Relaxed point defects in ZnGeSb2 (I-42d)

Each is one defect in a periodic cell, named by the atoms that it adds and removes. Nearby atoms may have rearranged, and its site needn't be the most stable one. Unless it was free, the lattice is the bulk crystal's, which may come from another functional.

One interstitial Ga atom (GaGe12Sb24Zn12, charge -1, atomic moments summing to 1 μB), relaxed in r2SCAN:
49
Lattice="3.0594 -9.1782 -6.081 3.0594 9.1782 -6.081 9.1782 -3.0594 6.081" pbc="T T T"
Zn 6.195 -2.981 -9.132
Sb 4.666 1.548 -7.672
Sb 4.614 -4.543 -7.596
Sb 7.693 -1.528 -7.591
Zn 3.13 3.023 -6.222
Ge 6.184 -6.063 -6.061
Zn 3.114 -3.001 -6.112
Zn 9.217 -3.028 -6.099
Ge 6.144 0.019 -6.089
Ge 12.229 -0.005 -6.084
Zn 9.11 3.116 -6.072
Sb 4.638 -7.678 -4.619
Sb 13.784 -4.532 -4.594
Sb 4.63 4.583 -4.618
Sb 7.777 -4.558 -4.53
Sb 4.568 -1.494 -4.541
Sb 10.666 -1.509 -4.535
Sb 7.689 1.549 -4.525
Ge 6.182 -9.199 -3.083
Zn 3.155 -6.138 -3.121
Ge 6.173 -3.028 -3.087
Ge 12.244 -3.042 -3.063
Zn 3.091 0.031 -3.02
Zn 9.2 0.023 -3.002
Ge 6.114 3.055 -3.035
Zn 9.09 -6.086 -2.887
Sb 4.608 -4.569 -1.593
Sb 1.51 -1.479 -1.606
Sb 10.744 1.601 -1.587
Sb 7.618 4.663 -1.569
Sb 10.655 -10.75 -1.512
Sb 10.725 -4.587 -1.513
Sb 7.653 -1.464 -1.505
Sb 4.591 1.526 -1.501
Sb 7.577 -7.631 -1.448
Ge 3.074 -3.01 -0.092
Ge 9.195 -3.034 -0.025
Zn 6.095 0.023 0.001
Ge 9.045 3.048 0.018
Sb 10.85 -7.681 1.418
Sb 7.663 -4.6 1.486
Sb 4.666 -1.552 1.483
Sb 10.785 -1.538 1.495
Ga 10.857 1.536 1.477
Sb 7.409 1.557 1.635
Ge 9.277 -6.161 2.912
Zn 6.147 -3.096 3
Ge 9.111 0.016 3.022
Zn 9.19 -3.047 6.022
